Relaxed structures: NbFeS5

Sheets with different numbers of (100) layers were taken from layered NbFeS5, stacked as in the bulk. Indices refer to the conventional cell of the ordered crystal (P21/m). Each sheet stands free in vacuum, and its atoms and in-plane lattice relaxed.

NbFeS5 (P21/m), spin-polarized, relaxed in r2SCAN+rVV10 (doubtful):
{"group": "P2_1/m", "cell": {"a": 8.818, "b": 3.336, "c": 9.654, "beta": 113.89}, "sites": [["Fe", "2e", 0.0614, 0.75, 0.3941], ["Nb", "2e", 0.2222, 0.25, 0.1339], ["S", "2e", 0.014, 0.75, 0.1377], ["S", "2e", 0.1281, 0.75, 0.6417], ["S", "2e", 0.2502, 0.25, 0.4089], ["S", "2e", 0.3393, 0.75, 0.0083], ["S", "2e", 0.4568, 0.75, 0.2404]]}

A sheet of NbFeS5 (P21/m), 1 layer, spin-polarized, relaxed in rVV10:
14
Lattice="9.6168 0 0 0 3.3709 0 0 0 20.4455" pbc="T T F"
S 0.789 2.528 6.513
S 8.496 2.528 7.334
S 3.092 0.843 8.194
Nb 0.505 0.843 8.399
S 5.744 2.528 9.141
Fe 3.602 2.528 9.752
S 1.281 2.528 10.11
S 8.336 0.843 10.335
Fe 6.015 0.843 10.694
S 3.873 0.843 11.304
Nb 9.112 2.528 12.046
S 6.524 2.528 12.251
S 1.121 0.843 13.111
S 8.827 0.843 13.932

A sheet of NbFeS5 (P21/m), 1 layer, spin-polarized, relaxed in r2SCAN+rVV10:
14
Lattice="9.6168 0 0 0 3.3292 0 0 0 20.4455" pbc="T T F"
S 0.797 2.497 6.567
S 8.535 2.497 7.37
S 3.07 0.832 8.231
Nb 0.515 0.832 8.433
S 5.718 2.497 9.164
Fe 3.581 2.497 9.752
S 1.277 2.497 10.126
S 8.34 0.832 10.319
Fe 6.035 0.832 10.693
S 3.899 0.832 11.282
Nb 9.102 2.497 12.012
S 6.546 2.497 12.214
S 1.082 0.832 13.075
S 8.82 0.832 13.878

A sheet of NbFeS5 (P21/m), 2 layers, spin-polarized, relaxed in rVV10:
28
Lattice="9.6608 0 0 0 3.3809 0 0 0 28.4361" pbc="T T F"
S 0.781 2.536 6.493
S 8.53 2.536 7.31
S 3.086 0.845 8.189
Nb 0.491 0.845 8.374
S 5.742 2.536 9.155
Fe 3.595 2.536 9.744
S 1.261 2.536 10.079
S 8.347 0.845 10.309
Fe 6.02 0.845 10.701
S 3.873 0.845 11.286
Nb 9.136 2.536 12.016
S 6.561 2.536 12.248
S 1.131 0.845 12.952
S 8.94 0.845 13.93
S 4.324 2.536 14.506
S 2.472 2.536 15.484
S 6.703 0.845 16.189
Nb 4.128 0.845 16.42
S 9.391 2.536 17.15
Fe 7.244 2.536 17.736
S 4.917 2.536 18.127
S 2.343 0.845 18.357
Fe 0.008 0.845 18.692
S 7.523 0.845 19.281
Nb 3.112 2.536 20.062
S 0.517 2.536 20.247
S 4.735 0.845 21.126
S 2.823 0.845 21.943
